Relaxed structures from a DFT study of the aqueous cleavage of the Si-Si bond of SiH2(SiH3)-SiH3 (a cluster model of silicon) by F⁻; 1 further explicit water

They can include metastable forms and fragments. Learned potentials proposed many of the starting structures.

The reactants' complex (1 F, 10 H, 1 O and 3 Si atoms, charge -1, singlet), relaxed in B3LYP-D4 in a continuum of water:
15
pbc="F F F"
Si 0.596 0.789 1.72
Si 0.092 -1.365 0.961
Si 0.185 -1.51 -1.368
F -1.516 0.422 -0.205
O -0.959 2.432 -1.609
H 1.701 0.763 2.727
H 1.072 1.66 0.615
H -0.558 1.443 2.39
H 1.085 -2.325 1.55
H -1.223 -1.824 1.483
H 0.721 -0.265 -1.976
H -1.131 -1.828 -1.98
H 1.111 -2.604 -1.8
H -0.015 2.597 -1.472
H -1.162 1.616 -1.037

The products' complex (1 F, 10 H, 1 O and 3 Si atoms, charge -1, singlet), relaxed in B3LYP-D4 in a continuum of water:
15
pbc="F F F"
Si -0.831 1.782 -0.092
Si 0.554 0.477 -1.495
Si 0.324 -1.757 1.816
F 1.893 1.623 -0.987
O -0.742 -0.612 -2.099
H -0.268 1.952 1.281
H -2.22 1.26 0.094
H -0.991 3.169 -0.629
H 1.353 -0.629 -0.878
H 0.828 0.89 -2.902
H 1.021 -2.802 1.028
H -0.855 -1.266 1.062
H -0.135 -2.342 3.102
H 1.249 -0.633 2.095
H -1.18 -1.112 -1.395

An intermediate (1 F, 10 H, 1 O and 3 Si atoms, charge -1, singlet), relaxed in B3LYP-D4 in a continuum of water:
15
pbc="F F F"
Si -1.602 -1.072 -1.716
Si -0.597 0.575 -0.386
Si 1.742 0.562 -0.231
F -0.761 -0.522 1.164
O 0.386 0.127 3.469
H -1.904 -2.386 -1.075
H -2.893 -0.581 -2.288
H -0.723 -1.363 -2.889
H -1.413 1.578 0.361
H -0.481 1.495 -1.657
H 2.266 1.936 0.037
H 2.324 0.153 -1.544
H 2.354 -0.325 0.802
H 1.329 -0.057 3.349
H -0.027 -0.119 2.605

An intermediate (1 F, 10 H, 1 O and 3 Si atoms, charge -1, singlet), relaxed in B3LYP-D4 in a continuum of water:
15
pbc="F F F"
Si 0.214 -2.163 -0.742
Si -1.613 -0.849 -1.399
Si 0.361 1.643 0.391
F -2.56 -1.824 -2.36
O 1.91 1.748 3.405
H 0.226 -2.332 0.734
H 1.489 -1.528 -1.163
H 0.149 -3.519 -1.358
H -2.542 -0.467 -0.312
H -1.289 0.279 -2.298
H -0.326 0.31 0.028
H 1.122 1.774 -0.927
H -0.819 2.527 -0.012
H 1.455 1.739 2.514
H 2.223 2.661 3.5

An intermediate (1 F, 10 H, 1 O and 3 Si atoms, charge -1, singlet), relaxed in B3LYP-D4 in a continuum of water:
15
pbc="F F F"
Si 1.122 0.902 1.545
Si -0.816 -0.395 1.779
Si 0.372 -0.61 -2.713
F -0.525 -1.182 3.24
O -1.294 0.75 -0.234
H 1.788 0.629 0.244
H 0.792 2.351 1.602
H 2.097 0.613 2.634
H -0.972 -1.567 0.892
H -2.074 0.3 2.122
H 1.54 0.19 -3.292
H -0.136 -1.171 -4.042
H 1.186 -1.837 -2.299
H -0.835 0.333 -1.045
H -2.243 0.695 -0.433
